Relaxed crystal structures

Bi3InO6 (R-3), relaxed in r2SCANh:
{"group": "R-3", "cell": {"a": 10.341, "c": 10.701}, "sites": [["Bi", "18f", 0.0509, 0.2558, 0.2035], ["In", "3a", 0, 0, 0], ["In", "3b", 0, 0, 0.5], ["O", "18f", 0.0196, 0.1709, 0.8706], ["O", "18f", 0.059, 0.2013, 0.3929]]}

LuBi17In6O36 (P1), relaxed in r2SCANh:
{"group": "P1", "cell": {"a": 10.262, "b": 10.2, "c": 10.778, "alpha": 90.18, "beta": 89.51, "gamma": 119.97}, "sites": [["Lu", "1a", 0.7119, 0.6098, 0.5352], ["Bi", "1a", 0.2737, 0.3893, 0.4602], ["Bi", "1a", 0.4245, 0.1397, 0.5295], ["Bi", "1a", 0.5881, 0.8756, 0.4674], ["Bi", "1a", 0.8821, 0.2817, 0.5399], ["Bi", "1a", 0.1008, 0.7124, 0.464], ["Bi", "1a", 0.3646, 0.9113, 0.8728], ["Bi", "1a", 0.9357, 0.7295, 0.7935], ["Bi", "1a", 0.0847, 0.455, 0.8686], ["Bi", "1a", 0.2689, 0.2118, 0.7922], ["Bi", "1a", 0.544, 0.6312, 0.8753], ["Bi", "1a", 0.7871, 0.0586, 0.8037], ["Bi", "1a", 0.0525, 0.2654, 0.1965], ["Bi", "1a", 0.6329, 0.0908, 0.1308], ["Bi", "1a", 0.7261, 0.7813, 0.2071], ["Bi", "1a", 0.9199, 0.5508, 0.1229], ["Bi", "1a", 0.2095, 0.9379, 0.2014], ["Bi", "1a", 0.453, 0.3658, 0.1267], ["In", "1a", 0, -0.0018, -0.0002], ["In", "1a", -0.0041, -0.004, 0.4998], ["In", "1a", 0.6825, 0.3546, 0.3322], ["In", "1a", 0.6682, 0.3388, 0.8324], ["In", "1a", 0.3385, 0.6639, 0.6661], ["In", "1a", 0.3273, 0.6627, 0.167], ["O", "1a", 0.3702, 0.8376, 0.5407], ["O", "1a", 0.6565, 0.1802, 0.4622], ["O", "1a", 0.1652, 0.4871, 0.5597], ["O", "1a", 0.8575, 0.5443, 0.4267], ["O", "1a", 0.5214, 0.6614, 0.5587], ["O", "1a", 0.5368, 0.3752, 0.465], ["O", "1a", 0.0565, 0.1999, 0.3932], ["O", "1a", 0.9341, 0.7968, 0.6053], ["O", "1a", 0.7853, 0.8212, 0.4046], ["O", "1a", 0.2082, 0.1536, 0.5955], ["O", "1a", 0.1234, 0.9205, 0.3932], ["O", "1a", 0.8653, 0.074, 0.6042], ["O", "1a", 0.007, 0.178, 0.8844], ["O", "1a", 0.3115, 0.4977, 0.8076], ["O", "1a", 0.8256, 0.8426, 0.8763], ["O", "1a", 0.5039, 0.8111, 0.8087], ["O", "1a", 0.1642, 0.991, 0.8729], ["O", "1a", 0.1919, 0.6966, 0.7976], ["O", "1a", 0.7239, 0.5385, 0.7229], ["O", "1a", 0.6467, 0.1461, 0.9422], ["O", "1a", 0.4682, 0.1941, 0.7191], ["O", "1a", 0.8653, 0.497, 0.936], ["O", "1a", 0.8088, 0.2752, 0.7255], ["O", "1a", 0.4952, 0.3521, 0.9387], ["O", "1a", 0.6916, 0.5054, 0.1836], ["O", "1a", 0.9942, 0.82, 0.1136], ["O", "1a", 0.501, 0.193, 0.2057], ["O", "1a", 0.174, 0.1607, 0.1204], ["O", "1a", 0.8126, 0.3056, 0.1999], ["O", "1a", 0.8376, 0.0084, 0.1299], ["O", "1a", 0.3502, 0.8548, 0.0619], ["O", "1a", 0.2583, 0.4611, 0.2738], ["O", "1a", 0.1344, 0.5016, 0.0568], ["O", "1a", 0.5273, 0.7942, 0.2809], ["O", "1a", 0.4929, 0.6325, 0.0642], ["O", "1a", 0.1812, 0.7211, 0.2761]]}

Bi3InO6 (R-3), no spin, relaxed in r2SCANh:
{"group": "R-3", "cell": {"a": 10.339, "c": 10.702}, "sites": [["Bi", "18f", 0.0509, 0.2558, 0.2035], ["In", "3a", 0, 0, 0], ["In", "3b", 0, 0, 0.5], ["O", "18f", 0.0196, 0.1709, 0.8707], ["O", "18f", 0.0589, 0.2013, 0.3929]]}

Bi17In6AlO36 (P1), relaxed in r2SCANh:
{"group": "P1", "cell": {"a": 10.168, "b": 10.327, "c": 10.783, "alpha": 89.1, "beta": 90.52, "gamma": 120.88}, "sites": [["Al", "1a", 0.7298, 0.5501, 0.5542], ["Bi", "1a", 0.339, 0.4467, 0.4823], ["Bi", "1a", 0.4044, 0.0979, 0.5419], ["Bi", "1a", 0.6138, 0.9004, 0.4524], ["Bi", "1a", 0.8783, 0.2957, 0.539], ["Bi", "1a", 0.1195, 0.7054, 0.4631], ["Bi", "1a", 0.3857, 0.939, 0.8771], ["Bi", "1a", 0.9655, 0.773, 0.7458], ["Bi", "1a", 0.0735, 0.4556, 0.8725], ["Bi", "1a", 0.2474, 0.1965, 0.7875], ["Bi", "1a", 0.5544, 0.6085, 0.8632], ["Bi", "1a", 0.7843, 0.0333, 0.7958], ["Bi", "1a", 0.0637, 0.2597, 0.2549], ["Bi", "1a", 0.6127, 0.0643, 0.1378], ["Bi", "1a", 0.7351, 0.7827, 0.2008], ["Bi", "1a", 0.9302, 0.5408, 0.1272], ["Bi", "1a", 0.2047, 0.9547, 0.2068], ["Bi", "1a", 0.449, 0.3731, 0.1135], ["In", "1a", 0.0009, 0.0054, 0.0048], ["In", "1a", -0.0109, -0.0153, 0.4976], ["In", "1a", 0.6625, 0.3466, 0.3341], ["In", "1a", 0.6683, 0.3293, 0.8273], ["In", "1a", 0.3489, 0.6903, 0.6714], ["In", "1a", 0.3333, 0.6605, 0.1682], ["O", "1a", 0.3555, 0.8725, 0.5491], ["O", "1a", 0.6372, 0.1805, 0.4783], ["O", "1a", 0.1854, 0.5381, 0.5339], ["O", "1a", 0.8471, 0.4865, 0.4843], ["O", "1a", 0.5072, 0.6834, 0.5373], ["O", "1a", 0.5749, 0.4531, 0.4495], ["O", "1a", 0.1082, 0.2125, 0.4349], ["O", "1a", 0.862, 0.7493, 0.5655], ["O", "1a", 0.8228, 0.9367, 0.3583], ["O", "1a", 0.1236, -0.0044, 0.6596], ["O", "1a", 0.1393, 0.9349, 0.3934], ["O", "1a", 0.8333, 0.036, 0.6053], ["O", "1a", 0.0494, 0.1805, 0.8737], ["O", "1a", 0.3406, 0.5095, 0.7798], ["O", "1a", 0.8569, 0.8671, 0.8423], ["O", "1a", 0.5297, 0.8487, 0.7888], ["O", "1a", 0.2115, 1.0367, 0.9246], ["O", "1a", 0.1773, 0.6771, 0.792], ["O", "1a", 0.6989, 0.514, 0.7145], ["O", "1a", 0.5978, 0.1336, 0.9493], ["O", "1a", 0.4705, 0.1483, 0.7278], ["O", "1a", 0.8694, 0.4597, 0.9397], ["O", "1a", 0.8322, 0.2945, 0.7248], ["O", "1a", 0.5015, 0.3767, 0.9193], ["O", "1a", 0.6774, 0.4845, 0.1736], ["O", "1a", 0.968, 0.8291, 0.1289], ["O", "1a", 0.4826, 0.1616, 0.2314], ["O", "1a", 0.1467, 0.1386, 0.1627], ["O", "1a", 0.8394, 0.3402, 0.2367], ["O", "1a", 0.7878, -0.0368, 0.0776], ["O", "1a", 0.401, 0.8718, 0.0694], ["O", "1a", 0.294, 0.462, 0.2873], ["O", "1a", 0.1317, 0.5112, 0.0684], ["O", "1a", 0.5326, 0.8141, 0.2671], ["O", "1a", 0.4752, 0.5939, 0.0577], ["O", "1a", 0.1806, 0.7076, 0.2794]]}

Bi17In6AsO36 (P1), relaxed in r2SCANh:
{"group": "P1", "cell": {"a": 10.305, "b": 10.267, "c": 10.728, "alpha": 90.19, "beta": 90.16, "gamma": 119.92}, "sites": [["As", "1a", 0.7418, 0.5952, 0.5613], ["Bi", "1a", 0.3004, 0.4079, 0.467], ["Bi", "1a", 0.3806, 0.0968, 0.5277], ["Bi", "1a", 0.6011, 0.872, 0.4584], ["Bi", "1a", 0.875, 0.2719, 0.5313], ["Bi", "1a", 0.1117, 0.6975, 0.4601], ["Bi", "1a", 0.3723, 0.9121, 0.8746], ["Bi", "1a", 0.9482, 0.7233, 0.8085], ["Bi", "1a", 0.0943, 0.4507, 0.8766], ["Bi", "1a", 0.2731, 0.2036, 0.7973], ["Bi", "1a", 0.5461, 0.6297, 0.8658], ["Bi", "1a", 0.7902, 0.0584, 0.7998], ["Bi", "1a", 0.0639, 0.2692, 0.2093], ["Bi", "1a", 0.6402, 0.0938, 0.1316], ["Bi", "1a", 0.7372, 0.7906, 0.1955], ["Bi", "1a", 0.9097, 0.5451, 0.1302], ["Bi", "1a", 0.2187, 0.944, 0.2048], ["Bi", "1a", 0.4536, 0.3672, 0.1252], ["In", "1a", 0.0064, 0.0024, 0.0027], ["In", "1a", -0.0034, -0.0076, 0.4953], ["In", "1a", 0.6525, 0.3361, 0.339], ["In", "1a", 0.6644, 0.3271, 0.8311], ["In", "1a", 0.3253, 0.667, 0.6662], ["In", "1a", 0.341, 0.6671, 0.1644], ["O", "1a", 0.3056, 0.837, 0.5671], ["O", "1a", 0.6598, 0.1623, 0.44], ["O", "1a", 0.1489, 0.52, 0.545], ["O", "1a", 0.8044, 0.486, 0.4814], ["O", "1a", 0.4682, 0.6514, 0.5296], ["O", "1a", 0.4521, 0.3143, 0.4168], ["O", "1a", 0.068, 0.2028, 0.3995], ["O", "1a", 0.9165, 0.7665, 0.593], ["O", "1a", 0.7944, 0.865, 0.3901], ["O", "1a", 0.1918, 0.1014, 0.6133], ["O", "1a", 0.1534, 0.947, 0.3967], ["O", "1a", 0.8591, 0.061, 0.6018], ["O", "1a", 0.0108, 0.1723, 0.8787], ["O", "1a", 0.3061, 0.4943, 0.7996], ["O", "1a", 0.8291, 0.8221, 0.8891], ["O", "1a", 0.5043, 0.8082, 0.7965], ["O", "1a", 0.1744, 0.9901, 0.8897], ["O", "1a", 0.1918, 0.6906, 0.8214], ["O", "1a", 0.744, 0.5324, 0.7181], ["O", "1a", 0.6559, 0.1467, 0.9408], ["O", "1a", 0.4637, 0.193, 0.7207], ["O", "1a", 0.8543, 0.5097, 0.9379], ["O", "1a", 0.8004, 0.2606, 0.7218], ["O", "1a", 0.5029, 0.3614, 0.9345], ["O", "1a", 0.6974, 0.5088, 0.201], ["O", "1a", 0.9956, 0.8291, 0.1294], ["O", "1a", 0.5019, 0.1925, 0.1842], ["O", "1a", 0.1828, 0.1713, 0.1227], ["O", "1a", 0.8141, 0.3176, 0.2035], ["O", "1a", 0.845, 0.0154, 0.1221], ["O", "1a", 0.3783, 0.8656, 0.0616], ["O", "1a", 0.2818, 0.4654, 0.2808], ["O", "1a", 0.1498, 0.4973, 0.0635], ["O", "1a", 0.5427, 0.8069, 0.2695], ["O", "1a", 0.5024, 0.6386, 0.0532], ["O", "1a", 0.2138, 0.7371, 0.277]]}

Bi17In7O36 (P1), no spin, relaxed in r2SCANh:
{"group": "P1", "cell": {"a": 10.233, "b": 10.173, "c": 10.799, "alpha": 90.18, "beta": 89.51, "gamma": 119.9}, "sites": [["In", "1a", 0.7119, 0.6098, 0.5352], ["Bi", "1a", 0.2742, 0.387, 0.4617], ["Bi", "1a", 0.4262, 0.1399, 0.5305], ["Bi", "1a", 0.5911, 0.8745, 0.4681], ["Bi", "1a", 0.8828, 0.2816, 0.5414], ["Bi", "1a", 0.0997, 0.7121, 0.466], ["Bi", "1a", 0.3626, 0.9102, 0.8748], ["Bi", "1a", 0.933, 0.7251, 0.7921], ["Bi", "1a", 0.0865, 0.4532, 0.8695], ["Bi", "1a", 0.2686, 0.2105, 0.7933], ["Bi", "1a", 0.5464, 0.6317, 0.8766], ["Bi", "1a", 0.7865, 0.0575, 0.8051], ["Bi", "1a", 0.0526, 0.2653, 0.1977], ["Bi", "1a", 0.6352, 0.0905, 0.1327], ["Bi", "1a", 0.7228, 0.7775, 0.2065], ["Bi", "1a", 0.9187, 0.5509, 0.1221], ["Bi", "1a", 0.2097, 0.9361, 0.2031], ["Bi", "1a", 0.4507, 0.3619, 0.1267], ["In", "1a", -0.0005, -0.004, 0.0006], ["In", "1a", -0.0059, -0.0058, 0.5005], ["In", "1a", 0.6824, 0.3568, 0.3336], ["In", "1a", 0.6673, 0.3365, 0.8326], ["In", "1a", 0.3405, 0.6638, 0.6679], ["In", "1a", 0.3265, 0.6611, 0.1685], ["O", "1a", 0.3715, 0.8372, 0.5432], ["O", "1a", 0.6577, 0.1823, 0.4635], ["O", "1a", 0.1675, 0.4859, 0.5628], ["O", "1a", 0.8553, 0.5473, 0.4282], ["O", "1a", 0.5266, 0.6614, 0.5603], ["O", "1a", 0.538, 0.3787, 0.4664], ["O", "1a", 0.0551, 0.1988, 0.3947], ["O", "1a", 0.9311, 0.7942, 0.6049], ["O", "1a", 0.7828, 0.8183, 0.4057], ["O", "1a", 0.2075, 0.1523, 0.5961], ["O", "1a", 0.1236, 0.9199, 0.3952], ["O", "1a", 0.8632, 0.0725, 0.6043], ["O", "1a", 0.0088, 0.176, 0.8839], ["O", "1a", 0.3119, 0.4963, 0.8094], ["O", "1a", 0.8248, 0.8391, 0.8779], ["O", "1a", 0.5057, 0.8099, 0.8099], ["O", "1a", 0.1669, 0.9901, 0.8759], ["O", "1a", 0.1928, 0.6956, 0.7995], ["O", "1a", 0.7227, 0.5367, 0.7216], ["O", "1a", 0.6517, 0.1466, 0.9444], ["O", "1a", 0.4683, 0.1908, 0.7197], ["O", "1a", 0.8624, 0.4986, 0.9356], ["O", "1a", 0.809, 0.2738, 0.7269], ["O", "1a", 0.4922, 0.345, 0.9395], ["O", "1a", 0.6915, 0.5048, 0.1824], ["O", "1a", 0.994, 0.8184, 0.1149], ["O", "1a", 0.5002, 0.1932, 0.2082], ["O", "1a", 0.1735, 0.159, 0.1215], ["O", "1a", 0.8124, 0.305, 0.2026], ["O", "1a", 0.8335, 0.0057, 0.1277], ["O", "1a", 0.3455, 0.8518, 0.0634], ["O", "1a", 0.2577, 0.4592, 0.2747], ["O", "1a", 0.1354, 0.4976, 0.0576], ["O", "1a", 0.5261, 0.7919, 0.2823], ["O", "1a", 0.4961, 0.6366, 0.0653], ["O", "1a", 0.1793, 0.7186, 0.278]]}

Bi17In6SbO36 (P1), relaxed in r2SCANh:
{"group": "P1", "cell": {"a": 10.331, "b": 10.332, "c": 10.695, "alpha": 90.03, "beta": 89.94, "gamma": 119.85}, "sites": [["Sb", "1a", 0.7006, 0.5586, 0.5407], ["Bi", "1a", 0.2797, 0.4077, 0.4685], ["Bi", "1a", 0.416, 0.118, 0.5386], ["Bi", "1a", 0.5992, 0.8736, 0.4626], ["Bi", "1a", 0.878, 0.2882, 0.538], ["Bi", "1a", 0.119, 0.7313, 0.4637], ["Bi", "1a", 0.3922, 0.9312, 0.8668], ["Bi", "1a", 0.9684, 0.7591, 0.7916], ["Bi", "1a", 0.0688, 0.4574, 0.8707], ["Bi", "1a", 0.2488, 0.2088, 0.7965], ["Bi", "1a", 0.541, 0.6122, 0.8689], ["Bi", "1a", 0.794, 0.0432, 0.7954], ["Bi", "1a", 0.0574, 0.2693, 0.2047], ["Bi", "1a", 0.6127, 0.0658, 0.1309], ["Bi", "1a", 0.7404, 0.7916, 0.2022], ["Bi", "1a", 0.9248, 0.5407, 0.1317], ["Bi", "1a", 0.2061, 0.9491, 0.1974], ["Bi", "1a", 0.4627, 0.3813, 0.1286], ["In", "1a", -0.0033, 0.0015, -0.0007], ["In", "1a", 0.0032, 0.0063, 0.5], ["In", "1a", 0.6674, 0.3287, 0.3337], ["In", "1a", 0.6671, 0.328, 0.8316], ["In", "1a", 0.3267, 0.6667, 0.6666], ["In", "1a", 0.3333, 0.668, 0.1667], ["O", "1a", 0.3327, 0.8486, 0.5532], ["O", "1a", 0.6382, 0.1584, 0.4679], ["O", "1a", 0.1508, 0.4943, 0.5535], ["O", "1a", 0.8293, 0.4792, 0.4763], ["O", "1a", 0.4707, 0.6497, 0.5306], ["O", "1a", 0.5309, 0.366, 0.4744], ["O", "1a", 0.0631, 0.2065, 0.3933], ["O", "1a", 0.9918, 0.8214, 0.6047], ["O", "1a", 0.8032, 0.8832, 0.3866], ["O", "1a", 0.2003, 0.1627, 0.6076], ["O", "1a", 0.1384, 0.9406, 0.3869], ["O", "1a", 0.8508, 0.0519, 0.6058], ["O", "1a", 0.0263, 0.1715, 0.8632], ["O", "1a", 0.3232, 0.4929, 0.7905], ["O", "1a", 0.8356, 0.8579, 0.8546], ["O", "1a", 0.5053, 0.8222, 0.7888], ["O", "1a", 0.1453, 0.9734, 0.8679], ["O", "1a", 0.173, 0.6803, 0.7969], ["O", "1a", 0.701, 0.5145, 0.7171], ["O", "1a", 0.6053, 0.1274, 0.9407], ["O", "1a", 0.4691, 0.1653, 0.7273], ["O", "1a", 0.8659, 0.4622, 0.9438], ["O", "1a", 0.8249, 0.2876, 0.7272], ["O", "1a", 0.5297, 0.3935, 0.94], ["O", "1a", 0.6853, 0.4965, 0.2032], ["O", "1a", 0.9787, 0.8334, 0.1278], ["O", "1a", 0.4946, 0.1792, 0.2083], ["O", "1a", 0.1687, 0.1571, 0.1224], ["O", "1a", 0.8377, 0.3288, 0.2217], ["O", "1a", 0.8209, -0.0013, 0.1065], ["O", "1a", 0.4054, 0.8723, 0.0604], ["O", "1a", 0.262, 0.4653, 0.2743], ["O", "1a", 0.1302, 0.5227, 0.0626], ["O", "1a", 0.5371, 0.8141, 0.2713], ["O", "1a", 0.4756, 0.6049, 0.0605], ["O", "1a", 0.1968, 0.7393, 0.2687]]}

Bi17In6GaO36 (P1), relaxed in r2SCANh:
{"group": "P1", "cell": {"a": 10.19, "b": 10.267, "c": 10.735, "alpha": 88.91, "beta": 90.97, "gamma": 120.01}, "sites": [["Ga", "1a", 0.7284, 0.5598, 0.5384], ["Bi", "1a", 0.3291, 0.4413, 0.4786], ["Bi", "1a", 0.3777, 0.0902, 0.5379], ["Bi", "1a", 0.6085, 0.8926, 0.4577], ["Bi", "1a", 0.8749, 0.2815, 0.5376], ["Bi", "1a", 0.1109, 0.7026, 0.4627], ["Bi", "1a", 0.3768, 0.9299, 0.8789], ["Bi", "1a", 0.9333, 0.7292, 0.7611], ["Bi", "1a", 0.0899, 0.4623, 0.8723], ["Bi", "1a", 0.263, 0.2027, 0.7913], ["Bi", "1a", 0.5464, 0.6313, 0.8704], ["Bi", "1a", 0.7939, 0.0493, 0.8001], ["Bi", "1a", 0.0666, 0.2672, 0.2373], ["Bi", "1a", 0.6264, 0.083, 0.1341], ["Bi", "1a", 0.726, 0.7857, 0.1992], ["Bi", "1a", 0.9157, 0.5424, 0.1165], ["Bi", "1a", 0.2041, 0.9471, 0.2033], ["Bi", "1a", 0.4536, 0.3687, 0.116], ["In", "1a", 0, -0.0009, 0.0012], ["In", "1a", -0.0078, -0.0091, 0.4978], ["In", "1a", 0.6668, 0.3454, 0.3298], ["In", "1a", 0.6643, 0.3295, 0.8276], ["In", "1a", 0.3437, 0.6895, 0.671], ["In", "1a", 0.3313, 0.6657, 0.1672], ["O", "1a", 0.3463, 0.8711, 0.5579], ["O", "1a", 0.6527, 0.1746, 0.4577], ["O", "1a", 0.1867, 0.5406, 0.5355], ["O", "1a", 0.8489, 0.4927, 0.4571], ["O", "1a", 0.5008, 0.6705, 0.5455], ["O", "1a", 0.5649, 0.4484, 0.4375], ["O", "1a", 0.0957, 0.214, 0.4223], ["O", "1a", 0.8722, 0.7609, 0.5695], ["O", "1a", 0.8112, 0.9262, 0.3673], ["O", "1a", 0.1663, 0.0362, 0.6365], ["O", "1a", 0.1394, 0.936, 0.393], ["O", "1a", 0.8468, 0.0519, 0.6064], ["O", "1a", 0.0292, 0.1699, 0.8696], ["O", "1a", 0.3179, 0.5083, 0.8007], ["O", "1a", 0.8463, 0.8487, 0.8519], ["O", "1a", 0.5186, 0.8225, 0.8026], ["O", "1a", 0.2062, 1.0252, 0.9192], ["O", "1a", 0.1868, 0.6906, 0.8046], ["O", "1a", 0.7202, 0.5246, 0.7103], ["O", "1a", 0.6155, 0.1357, 0.9452], ["O", "1a", 0.462, 0.1737, 0.721], ["O", "1a", 0.8673, 0.4979, 0.9246], ["O", "1a", 0.8095, 0.2731, 0.7234], ["O", "1a", 0.497, 0.3623, 0.9252], ["O", "1a", 0.6868, 0.4978, 0.1717], ["O", "1a", 0.9775, 0.8248, 0.1253], ["O", "1a", 0.4883, 0.1891, 0.2075], ["O", "1a", 0.1527, 0.1444, 0.151], ["O", "1a", 0.813, 0.3153, 0.1976], ["O", "1a", 0.7993, -0.0195, 0.0849], ["O", "1a", 0.3802, 0.8699, 0.0667], ["O", "1a", 0.2876, 0.467, 0.2858], ["O", "1a", 0.1381, 0.5052, 0.0636], ["O", "1a", 0.5294, 0.8051, 0.2738], ["O", "1a", 0.494, 0.63, 0.0602], ["O", "1a", 0.182, 0.7143, 0.2792]]}

Bi17In6GaO36 (P1), no spin, relaxed in r2SCANh:
{"group": "P1", "cell": {"a": 10.172, "b": 10.333, "c": 10.797, "alpha": 89.04, "beta": 90.5, "gamma": 120.81}, "sites": [["Ga", "1a", 0.7223, 0.5493, 0.5536], ["Bi", "1a", 0.3325, 0.4437, 0.4819], ["Bi", "1a", 0.405, 0.0979, 0.5418], ["Bi", "1a", 0.6117, 0.8975, 0.4518], ["Bi", "1a", 0.8774, 0.2935, 0.5392], ["Bi", "1a", 0.1179, 0.7053, 0.4636], ["Bi", "1a", 0.3857, 0.9384, 0.8764], ["Bi", "1a", 0.9679, 0.7775, 0.7462], ["Bi", "1a", 0.0747, 0.4566, 0.8727], ["Bi", "1a", 0.248, 0.1976, 0.7883], ["Bi", "1a", 0.5555, 0.6082, 0.8646], ["Bi", "1a", 0.7841, 0.0344, 0.7961], ["Bi", "1a", 0.0625, 0.261, 0.2504], ["Bi", "1a", 0.6125, 0.0635, 0.1372], ["Bi", "1a", 0.7352, 0.7824, 0.2006], ["Bi", "1a", 0.9293, 0.5397, 0.1268], ["Bi", "1a", 0.2041, 0.9541, 0.207], ["Bi", "1a", 0.4496, 0.3742, 0.1159], ["In", "1a", 0.0012, 0.0057, 0.0048], ["In", "1a", -0.0104, -0.0122, 0.4965], ["In", "1a", 0.6634, 0.3439, 0.3326], ["In", "1a", 0.668, 0.3291, 0.8291], ["In", "1a", 0.3503, 0.6905, 0.6713], ["In", "1a", 0.3328, 0.6608, 0.1682], ["O", "1a", 0.3546, 0.8716, 0.5499], ["O", "1a", 0.6374, 0.1787, 0.4781], ["O", "1a", 0.1845, 0.5391, 0.5353], ["O", "1a", 0.8464, 0.4859, 0.4758], ["O", "1a", 0.5064, 0.68, 0.5361], ["O", "1a", 0.5631, 0.441, 0.4456], ["O", "1a", 0.1034, 0.2139, 0.4321], ["O", "1a", 0.864, 0.7556, 0.5679], ["O", "1a", 0.8208, 0.9347, 0.3587], ["O", "1a", 0.1241, -0.0006, 0.6589], ["O", "1a", 0.1385, 0.9358, 0.3932], ["O", "1a", 0.8351, 0.0412, 0.6055], ["O", "1a", 0.0507, 0.1821, 0.8751], ["O", "1a", 0.3424, 0.5107, 0.7806], ["O", "1a", 0.8574, 0.8692, 0.8421], ["O", "1a", 0.5319, 0.8506, 0.787], ["O", "1a", 0.2093, 1.0338, 0.9227], ["O", "1a", 0.1813, 0.679, 0.7945], ["O", "1a", 0.6977, 0.5183, 0.722], ["O", "1a", 0.5985, 0.1333, 0.9489], ["O", "1a", 0.4713, 0.1511, 0.7272], ["O", "1a", 0.8701, 0.4605, 0.9398], ["O", "1a", 0.8316, 0.2974, 0.7242], ["O", "1a", 0.5007, 0.3762, 0.9219], ["O", "1a", 0.6789, 0.4844, 0.1738], ["O", "1a", 0.9678, 0.829, 0.129], ["O", "1a", 0.4829, 0.1602, 0.2306], ["O", "1a", 0.1475, 0.1391, 0.1615], ["O", "1a", 0.8377, 0.3358, 0.2317], ["O", "1a", 0.7881, -0.0371, 0.0778], ["O", "1a", 0.4002, 0.8708, 0.068], ["O", "1a", 0.2905, 0.4624, 0.2875], ["O", "1a", 0.1319, 0.5102, 0.0684], ["O", "1a", 0.5317, 0.8139, 0.2672], ["O", "1a", 0.4755, 0.5939, 0.0602], ["O", "1a", 0.1806, 0.7085, 0.2803]]}

Bi17ScIn6O36 (P1), relaxed in r2SCANh:
{"group": "P1", "cell": {"a": 10.228, "b": 10.165, "c": 10.763, "alpha": 90.37, "beta": 89.48, "gamma": 119.74}, "sites": [["Sc", "1a", 0.7144, 0.6104, 0.5384], ["Bi", "1a", 0.2749, 0.389, 0.4587], ["Bi", "1a", 0.428, 0.1438, 0.5291], ["Bi", "1a", 0.5912, 0.8733, 0.4676], ["Bi", "1a", 0.8818, 0.2829, 0.5399], ["Bi", "1a", 0.1008, 0.7126, 0.4655], ["Bi", "1a", 0.3636, 0.9109, 0.8741], ["Bi", "1a", 0.933, 0.7276, 0.7903], ["Bi", "1a", 0.0859, 0.457, 0.8667], ["Bi", "1a", 0.2649, 0.2093, 0.7916], ["Bi", "1a", 0.5448, 0.6294, 0.8741], ["Bi", "1a", 0.7859, 0.0593, 0.8044], ["Bi", "1a", 0.0509, 0.2627, 0.1958], ["Bi", "1a", 0.6351, 0.0934, 0.1334], ["Bi", "1a", 0.726, 0.7797, 0.2064], ["Bi", "1a", 0.9218, 0.5528, 0.1216], ["Bi", "1a", 0.2115, 0.9395, 0.2039], ["Bi", "1a", 0.453, 0.3679, 0.1265], ["In", "1a", -0.0005, -0.0043, 0], ["In", "1a", -0.0073, -0.0051, 0.499], ["In", "1a", 0.6841, 0.361, 0.3342], ["In", "1a", 0.6672, 0.3391, 0.8311], ["In", "1a", 0.342, 0.6648, 0.6653], ["In", "1a", 0.3268, 0.6621, 0.1675], ["O", "1a", 0.3711, 0.8367, 0.5398], ["O", "1a", 0.6576, 0.1829, 0.4623], ["O", "1a", 0.1686, 0.4903, 0.5571], ["O", "1a", 0.8535, 0.5496, 0.4332], ["O", "1a", 0.529, 0.6614, 0.5604], ["O", "1a", 0.5411, 0.3822, 0.4701], ["O", "1a", 0.0544, 0.1994, 0.3918], ["O", "1a", 0.9196, 0.7948, 0.6047], ["O", "1a", 0.7827, 0.816, 0.4029], ["O", "1a", 0.2048, 0.1526, 0.5964], ["O", "1a", 0.1232, 0.9207, 0.3958], ["O", "1a", 0.863, 0.0747, 0.6025], ["O", "1a", 0.0074, 0.1758, 0.8835], ["O", "1a", 0.3107, 0.4962, 0.8057], ["O", "1a", 0.8227, 0.8366, 0.8807], ["O", "1a", 0.5042, 0.8111, 0.8096], ["O", "1a", 0.1607, 0.9867, 0.8701], ["O", "1a", 0.1929, 0.697, 0.7972], ["O", "1a", 0.7213, 0.5364, 0.7158], ["O", "1a", 0.6517, 0.1489, 0.9438], ["O", "1a", 0.4671, 0.191, 0.7197], ["O", "1a", 0.8637, 0.5011, 0.934], ["O", "1a", 0.8079, 0.2745, 0.7262], ["O", "1a", 0.4968, 0.3542, 0.9384], ["O", "1a", 0.6913, 0.5084, 0.1845], ["O", "1a", 0.9977, 0.8198, 0.1143], ["O", "1a", 0.5032, 0.1962, 0.2078], ["O", "1a", 0.1741, 0.1566, 0.1213], ["O", "1a", 0.8143, 0.3073, 0.2038], ["O", "1a", 0.8412, 0.0117, 0.1323], ["O", "1a", 0.3492, 0.855, 0.0638], ["O", "1a", 0.2599, 0.4603, 0.2727], ["O", "1a", 0.1333, 0.5057, 0.055], ["O", "1a", 0.5272, 0.7923, 0.2806], ["O", "1a", 0.4906, 0.6291, 0.0629], ["O", "1a", 0.1779, 0.7177, 0.278]]}
